Relaxed point defects in Mg6Zr21C26 (Fm-3m)

Each is one defect in a periodic cell, named by the atoms that it adds and removes. Nearby atoms may have rearranged, and its site needn't be the most stable one. Unless it was free, the lattice is the bulk crystal's, which may come from another functional.

One interstitial H atom (C26HMg6Zr21), relaxed in r2SCAN with the lattice free:
54
Lattice="7.0525 -0.0079 -7.0525 -7.0584 -7.0577 -0.0138 -0.0138 7.0578 -7.0584" pbc="T T T"
Zr 2.289 2.292 -11.812
Zr 4.727 4.73 -11.807
C 2.357 -0.02 -11.729
C -0.027 2.354 -11.744
C 4.638 7.04 -11.719
Mg -0.025 -0.017 -11.586
Zr -0.016 -2.37 -9.425
C 2.325 -2.371 -9.406
Zr -2.358 -0.018 -9.418
Zr 2.336 -0.016 -9.417
C 4.648 -0.02 -9.438
C -2.376 2.328 -9.411
Zr -0.021 2.34 -9.424
C 2.325 2.334 -9.406
Zr 4.731 2.292 -9.37
Zr 2.319 4.663 -9.4
C 4.69 4.688 -9.401
C -0.027 -0.02 -9.349
H 1.599 6.624 -8.68
Mg -0.013 -4.547 -7.067
Zr -2.371 -2.374 -7.069
Zr 2.344 -2.37 -7.065
C -0.019 -2.308 -7.062
C -2.301 -0.016 -7.065
Zr -0.011 -0.016 -7.069
C 2.268 -0.02 -7.054
Mg 4.505 -0.017 -7.056
C -0.02 2.275 -7.061
Zr 2.343 2.34 -7.06
C -4.706 2.356 -7.068
Zr -2.37 2.35 -7.067
C 4.663 2.354 -7.053
Mg -0.016 4.513 -7.065
C 2.359 4.673 -7.061
Mg -4.489 0.015 -6.955
Zr -2.328 -4.763 -4.752
Zr -4.76 -2.319 -4.763
C -0.016 -0.016 -4.78
C -2.362 -2.361 -4.719
Zr -0.012 -2.374 -4.71
C 2.334 -2.37 -4.712
Zr -2.368 -0.01 -4.713
Zr 2.337 -0.018 -4.723
C -2.361 2.334 -4.72
C 2.331 2.328 -4.704
Zr -0.014 2.35 -4.711
C -0.017 4.673 -4.682
Mg -0.125 0.015 -2.592
C -0.006 -2.385 -2.381
C 2.347 -0.011 -2.356
C -0.012 2.356 -2.375
Zr -4.75 -4.715 -2.331
Zr -2.318 -2.319 -2.321
C -2.385 -2.384 -0.005
